Relaxed structures: Fm-3m Pt(111) on P63/mmc MoSe2(0001)

4 cells of Pt(111) on 3 of MoSe2(0001), with [1-10] along [1-100]; the film is strained by +3.0% and +3.0% in the plane and −3.6% along its normal. The learned potential PET-MAD placed the film on the substrate, for up to three pairs of terminations. DFT then relaxed up to 6 Å on each side of the interface, with the rest of the substrate held and the rest of the film rigid, and the same atoms of each slab alone.

The interface (Mo12Pt24Se24), relaxed in r2SCAN+rVV10:
60
Lattice="0 5.733 0 -4.9649 -2.8665 0 0 0 50.4" pbc="T T F"
Se -4.96 0.955 7.047
Se -1.65 0.955 7.047
Se -3.305 3.822 7.047
Mo -4.962 -0.956 8.701
Mo -3.307 1.91 8.701
Mo -1.652 4.777 8.701
Se -4.963 0.954 10.35
Se -1.653 0.954 10.35
Se -3.308 3.821 10.35
Se -1.655 -0.956 13.635
Se -3.31 1.911 13.635
Se 0 1.911 13.635
Mo -3.31 -1.911 15.294
Mo -1.655 0.955 15.294
Mo 0 3.822 15.294
Se -1.655 -0.956 16.954
Se -3.31 1.911 16.954
Se 0 1.911 16.954
Se -3.31 -1.911 20.198
Se -1.655 0.955 20.198
Se 0 3.822 20.198
Mo -1.655 -0.956 21.857
Mo -3.31 1.911 21.857
Mo 0 1.911 21.857
Se -3.31 -1.911 23.517
Se -1.655 0.955 23.517
Se 0 3.822 23.517
Se -4.946 -0.954 26.708
Se -3.297 1.911 26.707
Se -1.639 4.785 26.708
Mo -4.951 0.958 28.361
Mo -1.639 0.961 28.362
Mo -3.291 3.823 28.361
Se -4.93 -0.964 30.031
Se -1.639 -0.931 30.03
Se -3.315 1.904 30.029
Pt -4.191 -1.381 32.449
Pt -1.64 -0.085 32.446
Pt -4.032 1.491 32.447
Pt -1.626 2.878 32.543
Pt -3.291 -0.001 34.689
Pt -0.851 1.394 34.687
Pt -3.307 2.919 34.692
Pt -0.754 4.287 34.689
Pt -4.944 -0.015 36.847
Pt -2.478 1.446 36.85
Pt -4.946 2.871 36.846
Pt -2.446 4.311 36.848
Pt -4.114 -1.425 39.005
Pt -1.632 0.008 39.005
Pt -4.114 1.441 39.005
Pt -1.632 2.874 39.005
Pt -3.285 0.01 41.171
Pt -0.802 1.443 41.171
Pt -3.285 2.877 41.171
Pt -0.802 4.31 41.171
Pt -4.936 0.014 43.375
Pt -2.454 1.447 43.375
Pt -4.936 2.881 43.375
Pt -2.454 4.314 43.375

The strained slab of Fm-3m Pt(111) alone (Pt24), relaxed in r2SCAN+rVV10:
24
Lattice="0 5.733 0 -4.9649 -2.8665 0 0 0 24" pbc="T T F"
Pt -4.124 -1.449 6.569
Pt -1.642 -0.015 6.569
Pt -4.124 1.418 6.569
Pt -1.642 2.851 6.569
Pt -3.298 -0.019 8.775
Pt -0.816 1.415 8.775
Pt -3.298 2.848 8.775
Pt -0.816 4.281 8.775
Pt -4.944 -0.002 10.931
Pt -2.461 1.431 10.931
Pt -4.944 2.864 10.931
Pt -2.461 4.298 10.931
Pt -4.114 -1.432 13.084
Pt -1.632 0.001 13.084
Pt -4.114 1.434 13.084
Pt -1.632 2.868 13.084
Pt -3.284 0.003 15.25
Pt -0.802 1.437 15.25
Pt -3.284 2.87 15.25
Pt -0.802 4.303 15.25
Pt -4.936 0.007 17.453
Pt -2.453 1.44 17.453
Pt -4.936 2.874 17.453
Pt -2.453 4.307 17.453
